Relaxed surfaces of Sn3PAs3 (I213)

Miller indices refer to the conventional cell with roughly a = 11.4 Å. A slab's termination, or an adsorbate's site, needn't be the most stable one. Unless it was free, the lattice is the bulk crystal's, which may come from another functional.

A (100) slab (24 As, 8 P and 24 Sn atoms), relaxed in r2SCAN+rVV10:
56
Lattice="11.4528 0 0 0 11.4528 0 0 0 25.7328" pbc="T T F"
Sn 9.179 2.186 7.115
Sn 2.288 9.302 7.165
As 0.942 0.883 8.289
As 6.98 1.3 8.322
As 10.083 4.412 8.27
As 1.342 7.052 8.264
As 10.593 10.597 8.274
As 4.933 4.901 8.353
P 6.585 6.593 8.449
P 4.382 10.093 8.425
Sn 8.665 0.083 9.943
Sn 11.381 2.805 9.919
Sn 2.978 5.852 9.937
Sn 5.593 8.46 9.948
Sn 0.088 8.668 9.932
Sn 5.848 2.977 10.006
Sn 8.433 5.593 9.955
Sn 2.86 11.396 9.984
P 4.425 1.368 11.413
As 1.28 4.483 11.442
As 10.162 6.969 11.429
As 6.964 10.17 11.431
As 10.217 1.266 11.706
P 7.034 4.421 11.724
As 1.257 10.225 11.717
As 4.484 6.951 11.785
Sn 8.578 8.586 12.749
Sn 2.867 2.849 12.757
Sn 8.593 2.877 12.976
Sn 2.852 8.593 12.984
As 10.21 10.228 13.948
P 1.307 1.305 14.009
As 4.491 4.46 14.026
As 6.983 6.954 14.015
As 7.006 1.243 14.291
P 10.152 4.358 14.32
As 1.238 7.009 14.302
As 4.436 10.21 14.304
Sn 0.122 2.749 15.727
Sn 8.586 5.783 15.749
Sn 2.707 0.134 15.778
Sn 5.655 2.921 15.814
Sn 2.938 5.644 15.79
Sn 5.815 8.511 15.801
Sn 11.319 8.719 15.785
Sn 8.705 11.327 15.796
P 10.108 7.086 17.308
P 0.858 10.586 17.284
As 10.659 0.826 17.38
As 1.253 4.427 17.41
As 6.669 4.843 17.444
As 4.356 1.314 17.463
As 4.867 6.582 17.459
As 7.068 10.127 17.469
Sn 3.453 3.54 18.618
Sn 8.014 7.878 18.568

A (100) slab (24 As, 8 P and 24 Sn atoms), relaxed in r2SCAN+rVV10 with the first 28 atoms held:
56
Lattice="11.4528 0 0 0 11.4528 0 0 0 24.532" pbc="T T F"
Sn 2.815 0 10.003
Sn 8.579 0 10.003
Sn 0 2.863 9.955
Sn 5.726 2.863 10.014
Sn 2.874 5.726 10.003
Sn 8.637 5.726 10.003
Sn 5.726 8.59 9.993
Sn 0 8.59 10.051
As 10.252 1.212 11.632
As 1.201 4.514 11.632
P 10.18 6.999 11.594
P 1.272 10.18 11.594
As 4.492 1.201 11.654
As 6.961 4.526 11.654
As 4.514 6.961 11.666
As 6.938 10.218 11.666
Sn 2.863 2.874 12.866
Sn 8.59 2.853 12.866
Sn 8.59 8.542 12.866
Sn 2.863 8.637 12.866
As 1.234 1.201 14.078
As 6.927 1.212 14.101
As 4.526 4.514 14.101
As 10.218 4.526 14.078
As 1.212 6.961 14.067
P 6.999 6.999 14.139
P 4.454 10.18 14.139
As 10.241 10.218 14.067
Sn 9.469 7.787 7.221
Sn 1.984 9.393 7.221
Sn 3.557 2.06 7.264
Sn 7.896 3.666 7.264
As 7.026 1.328 8.314
As 4.427 4.398 8.314
As 1.246 7.043 8.343
As 7.106 7.018 8.299
As 10.207 10.136 8.343
As 4.346 10.161 8.299
P 1.35 1.325 8.413
P 10.103 4.401 8.413
Sn 8.539 5.734 15.745
Sn 5.726 8.59 15.702
Sn 2.914 11.445 15.745
Sn 0 2.863 15.753
Sn 5.726 2.863 15.779
Sn 2.865 5.744 15.756
Sn 0 8.59 15.766
Sn 8.588 11.435 15.756
P 4.85 0.877 17.263
P 6.603 4.849 17.263
As 10.581 0.869 17.38
As 0.872 4.857 17.38
As 4.939 6.549 17.355
As 10.532 6.616 17.383
As 0.921 10.563 17.383
As 6.514 10.63 17.355

A (211) slab (36 As, 12 P and 36 Sn atoms), relaxed in r2SCAN+rVV10 with the first 28 atoms held:
84
Lattice="9.9184 0 0 0 16.1967 0 0 0 27.694" pbc="T T F"
As 9.238 4.041 11.829
As 9.199 12.132 11.816
As 8.718 0.008 12.197
Sn 6.618 4.057 12.17
As 8.718 8.114 12.156
Sn 6.585 12.114 12.194
Sn 9.912 6.081 13.347
Sn 0.006 14.165 13.339
Sn 0.028 2.025 13.382
Sn 0.006 10.123 13.352
P 2.571 2.25 13.473
As 2.6 5.755 13.499
As 2.626 10.426 13.509
As 2.626 13.877 13.522
As 5.906 8.122 14.158
P 5.878 0 14.252
Sn 3.334 0.034 14.492
As 5.412 4.025 14.507
Sn 3.3 8.091 14.516
P 5.51 12.147 14.512
Sn 6.585 14.172 15.642
Sn 6.64 1.991 15.661
Sn 6.606 6.074 15.672
Sn 6.585 10.157 15.7
P 9.184 1.8 15.811
As 9.199 14.491 15.846
As 9.212 6.368 15.878
As 9.199 9.82 15.874
As 6.036 3.982 7.234
As 6.119 12.256 7.239
Sn 3.53 13.004 7.207
As 5.896 8.042 7.258
Sn 3.441 3.24 7.485
As 4.196 0.042 7.836
As 8.072 0.039 7.828
P 9.232 9.925 8.5
Sn 6.298 1.819 8.69
Sn 6.736 6.083 8.738
Sn 6.629 10.042 8.676
Sn 6.245 14.485 8.664
As 9.288 5.484 9.161
As 9.835 11.952 9.366
P 2.622 8.009 9.53
As 2.52 0.048 9.638
As 2.469 12.024 9.593
P 2.354 3.983 9.749
Sn 9.686 15.334 9.796
Sn 0.089 7.888 9.883
Sn 3.325 6.001 10.957
Sn 3.375 9.917 11.024
Sn 3.302 14.146 11.037
Sn 3.373 2.124 11.098
P 5.926 9.898 11.136
As 5.897 6.374 11.214
As 5.958 1.656 11.28
As 5.902 14.503 11.272
As 2.603 4.096 16.639
As 2.607 12.19 16.687
As 2.084 0.048 16.752
As 2.088 8.133 16.782
Sn 9.904 4.024 16.866
Sn 9.905 12.156 16.909
Sn 3.352 1.981 18.01
Sn 3.407 6.219 18.026
Sn 3.393 14.336 18.022
Sn 3.356 10.051 18.053
P 5.853 10.367 18.106
As 5.929 2.323 18.157
As 5.988 5.893 18.216
As 5.969 13.935 18.19
As 8.948 0.541 18.717
P 8.9 8.582 19.009
P 9.041 4.261 19.236
As 8.986 12.316 19.358
Sn 0.197 6.532 19.506
Sn 6.425 0.057 19.553
Sn 6.369 8.251 19.558
Sn 0.248 14.627 19.552
P 2.648 9.406 20.422
As 2.735 1.399 20.512
As 2.576 7.08 20.488
As 2.618 15.157 20.53
Sn 0.059 2.162 20.598
Sn 0.093 10.121 20.814

A (211) slab (36 As, 12 P and 36 Sn atoms), relaxed in r2SCAN+rVV10 with the first 28 atoms held:
84
Lattice="9.9184 0 0 0 16.1967 0 0 0 27.694" pbc="T T F"
As 9.238 4.041 11.829
As 9.199 12.132 11.816
As 8.718 0.008 12.197
Sn 6.618 4.057 12.17
As 8.718 8.114 12.156
Sn 6.585 12.114 12.194
Sn 9.912 6.081 13.347
Sn 0.006 14.165 13.339
Sn 0.028 2.025 13.382
Sn 0.006 10.123 13.352
P 2.571 2.25 13.473
As 2.6 5.755 13.499
As 2.626 10.426 13.509
As 2.626 13.877 13.522
As 5.906 8.122 14.158
P 5.878 0 14.252
Sn 3.334 0.034 14.492
As 5.412 4.025 14.507
Sn 3.3 8.091 14.516
P 5.51 12.147 14.512
Sn 6.585 14.172 15.642
Sn 6.64 1.991 15.661
Sn 6.606 6.074 15.672
Sn 6.585 10.157 15.7
P 9.184 1.8 15.811
As 9.199 14.491 15.846
As 9.212 6.368 15.878
As 9.199 9.82 15.874
As 6.004 4.011 7.219
As 6.117 12.29 7.238
Sn 3.525 13.028 7.202
As 5.77 8.091 7.302
Sn 3.409 3.262 7.48
As 4.186 0.057 7.834
As 8.057 0.071 7.828
P 9.234 9.969 8.493
Sn 6.28 1.855 8.682
Sn 6.725 6.118 8.708
Sn 6.632 10.079 8.671
Sn 6.237 14.514 8.669
As 9.287 5.585 8.997
As 9.837 11.994 9.365
P 2.62 8.019 9.525
As 2.514 0.054 9.639
As 2.47 12.032 9.588
P 2.332 3.998 9.751
Sn 9.679 15.361 9.788
Sn 0.079 7.916 9.861
Sn 3.324 6.01 10.954
Sn 3.374 9.921 11.02
Sn 3.302 14.152 11.037
Sn 3.359 2.137 11.093
P 5.926 9.906 11.13
As 5.901 6.373 11.198
As 5.943 1.666 11.27
As 5.903 14.51 11.28
As 2.598 4.069 16.637
As 2.601 12.17 16.689
As 2.081 0.033 16.757
As 2.087 8.116 16.784
Sn 9.897 4.016 16.857
Sn 9.902 12.156 16.915
Sn 3.348 1.961 18.025
Sn 3.392 6.189 18.017
Sn 3.393 14.317 18.016
Sn 3.351 10.034 18.053
P 5.851 10.367 18.111
As 5.93 2.309 18.163
As 5.977 5.852 18.218
As 5.969 13.923 18.186
As 8.93 0.459 18.875
P 8.888 8.539 19.04
P 9.047 4.215 19.237
As 8.976 12.269 19.37
Sn 0.189 6.477 19.521
Sn 6.359 8.225 19.509
Sn 6.367 0.037 19.572
Sn 0.244 14.572 19.663
P 2.666 9.367 20.428
As 2.729 1.356 20.525
As 2.57 7.041 20.486
As 2.654 15.105 20.53
Sn 0.062 2.154 20.68
Sn 0.119 10.098 20.785

A (111) slab (48 As, 16 P and 48 Sn atoms), relaxed in r2SCAN+rVV10 with the first 56 atoms held:
112
Lattice="16.1967 0 0 8.0983 14.0267 0 0 0 25.4264" pbc="T T F"
As 4.065 2.319 10.446
As 12.155 2.361 10.446
As 8.075 9.347 10.446
P 16.197 9.351 10.544
As 8.083 1.979 10.927
As 5.771 6.037 10.927
As 10.441 6.01 10.927
P 13.947 5.974 10.912
As 18.516 6.042 10.94
As 12.171 8.997 10.94
P 20.246 9.091 10.912
P 14.397 12.988 10.912
As 17.903 13.014 10.94
As 16.189 1.993 10.966
As 9.828 13.037 10.966
As 22.573 13.023 10.966
Sn 12.14 0.004 11.64
Sn 2.032 3.511 11.64
Sn 16.163 7.033 11.619
Sn 10.123 10.511 11.64
Sn 14.206 10.54 11.619
Sn 18.221 10.481 11.619
Sn 6.074 3.515 11.653
Sn 10.115 3.502 11.653
Sn 14.172 3.546 11.674
Sn 8.106 7.009 11.653
Sn 22.237 10.501 11.674
Sn 12.181 14.007 11.674
As 12.163 6.995 13.752
As 20.254 7.036 13.752
As 16.173 14.022 13.752
P 0 0 13.851
P 14.397 3.637 14.218
As 17.903 3.663 14.246
As 16.181 6.655 14.233
P 22.045 10.65 14.218
As 10.418 10.718 14.246
As 13.869 10.713 14.233
As 18.54 10.686 14.233
As 20.27 13.673 14.246
P 12.147 13.767 14.218
As 6.376 3.672 14.272
As 9.828 3.686 14.272
As 8.09 6.668 14.272
Sn 2.025 1.13 14.925
Sn 10.123 1.16 14.947
Sn 14.206 1.188 14.925
Sn 4.042 4.68 14.947
Sn 10.13 8.187 14.947
Sn 8.064 11.708 14.925
Sn 6.04 1.149 14.98
Sn 12.181 4.656 14.98
Sn 6.074 8.221 14.98
Sn 14.172 8.191 14.959
Sn 18.214 8.178 14.959
Sn 16.204 11.685 14.959
As 2.1 1.048 7.179
As 14.211 1.307 7.195
As 16.599 4.835 7.228
As 11.962 11.403 7.171
As 7.864 11.638 7.168
As 19.98 11.751 7.202
P 8.207 4.615 7.324
P 12.393 4.651 7.347
As 14.249 8.194 7.28
As 16.014 11.537 7.277
P 5.919 0.973 7.364
P 6.054 8.279 7.39
As 4.125 2.275 7.923
As 12.146 2.446 7.924
As 8.033 9.28 7.925
Sn 8.193 2.107 8.23
Sn 6.011 5.776 8.24
Sn 10.251 5.934 8.247
As 16.282 9.26 8.176
Sn 18.873 6.159 8.261
Sn 11.871 8.933 8.29
Sn 20.003 9.212 8.337
Sn 17.948 13.128 8.278
Sn 16.351 2.46 8.363
Sn 14.441 5.804 8.404
Sn 10.021 12.694 8.352
Sn 13.921 12.662 8.424
Sn 22.045 12.891 8.373
As 16.003 4.544 17.199
As 20.458 11.564 17.187
As 12.382 11.766 17.207
P 7.935 4.576 17.409
P 5.873 1.285 17.459
As 13.948 1.343 17.499
As 2.36 1.383 17.549
P 12.139 4.397 17.49
P 6.275 8.276 17.46
As 8.037 11.317 17.549
As 10.421 1.391 17.562
As 4.076 4.32 17.564
As 14.488 8.268 17.59
As 9.648 8.371 17.602
As 17.952 8.382 17.574
As 16.176 11.388 17.585
Sn 10.098 12.859 17.623
Sn 10.045 5.735 17.746
Sn 18.15 5.805 17.709
Sn 18.323 12.832 17.7
Sn 12.119 9.282 17.765
Sn 8.01 2.234 18.569
Sn 16.197 2.268 18.644
Sn 6.041 5.968 18.618
Sn 20.355 9.257 18.632
Sn 14.074 5.779 18.679
Sn 22.28 12.957 18.651
Sn 14.31 13.075 18.709

A (110) slab (24 As, 8 P and 24 Sn atoms), relaxed in r2SCAN+rVV10 with the first 22 atoms held:
56
Lattice="9.9184 0 0 -3.3061 9.3511 0 0 0 30.5004" pbc="T T F"
As 5.906 1.366 12.919
As -0.719 6.01 12.895
Sn 3.3 1.16 13.214
Sn 0.006 3.502 13.221
Sn 6.585 5.805 13.214
Sn 3.3 8.187 13.206
As 2.626 3.686 13.508
As 5.906 8.339 13.532
P 5.51 4.676 15.238
As 2.626 6.668 15.246
Sn 0.006 7.009 15.231
As 9.199 1.979 15.254
Sn 6.585 2.357 15.272
As -1.2 9.347 15.262
As 2.626 3.672 16.96
P 5.878 8.312 17.038
Sn 6.585 5.864 17.229
Sn 3.334 1.149 17.297
Sn 0.006 3.515 17.263
Sn 3.334 8.221 17.263
P 5.878 1.299 17.488
As -0.719 6.037 17.566
As 2.354 5.632 7.512
P -1.584 8.814 7.527
Sn 0.125 7.073 8.345
Sn -0.248 3.354 8.546
Sn 6.518 5.567 8.619
As 6.302 8.343 8.563
Sn 3.475 1.051 8.808
P 2.33 3.768 8.901
Sn 2.962 8.04 8.859
P -1.091 5.478 9.773
As 6.504 2.415 10.693
As 9.006 2.296 11.013
P 5.761 4.646 11.046
Sn 3.167 4.624 11.131
Sn 6.623 9.116 11.079
As -0.686 9.227 11.076
As 2.126 7.003 11.199
Sn 0.069 0.026 19.186
Sn 3.341 4.729 19.235
P -0.752 9.072 19.221
As 8.751 2.337 19.282
As 5.931 4.347 19.265
As 2.109 7.01 19.255
As 5.733 1.049 20.538
As 2.765 3.413 21.447
As 5.679 8.395 21.426
Sn 3.245 0.711 21.543
Sn -0.022 3.036 21.574
Sn 6.229 5.64 21.565
Sn 2.979 7.996 21.627
Sn 6.626 2.333 22.676
As 8.174 4.5 22.942
As 9.131 0.879 23.042
As 4.442 4.206 23.045
